Relaxed surfaces of GaNb4S8 (F-43m)

Miller indices refer to the conventional cell with roughly a = 10.0 Å. A slab's termination, or an adsorbate's site, needn't be the most stable one. Unless it was free, the lattice is the bulk crystal's, which may come from another functional.

A (100) slab (3 Ga, 12 Nb and 24 S atoms), relaxed in r2SCAN:
39
Lattice="7.0946 0 0 0 7.0946 0 0 0 27.471" pbc="T T F"
S 1.886 0 7.341
S 5.209 0 7.341
S 1.828 3.547 7.347
S 5.267 3.547 7.347
Nb 3.547 1.892 7.852
Nb 3.547 5.203 7.852
Ga 0 0 8.7
Nb 2.12 3.547 9.793
Nb 4.974 3.547 9.793
S 0 1.899 10.033
S 0 5.195 10.033
S 3.547 1.622 10.159
S 3.547 5.472 10.159
S 1.867 0 12.427
S 5.228 0 12.427
S 1.666 3.547 12.411
S 5.428 3.547 12.411
Nb 0 1.491 12.662
Nb 0 5.604 12.662
Ga 3.547 3.547 13.735
Nb 1.491 0 14.809
Nb 5.604 0 14.809
S 0 1.867 15.044
S 0 5.228 15.044
S 3.547 1.666 15.06
S 3.547 5.428 15.06
S 1.622 3.547 17.312
S 5.472 3.547 17.312
S 1.899 0 17.438
S 5.195 0 17.438
Nb 3.547 2.12 17.678
Nb 3.547 4.974 17.678
Ga 0 0 18.771
Nb 1.892 3.547 19.619
Nb 5.203 3.547 19.619
S 3.547 1.828 20.124
S 0 1.886 20.13
S 0 5.209 20.13
S 3.547 5.267 20.124
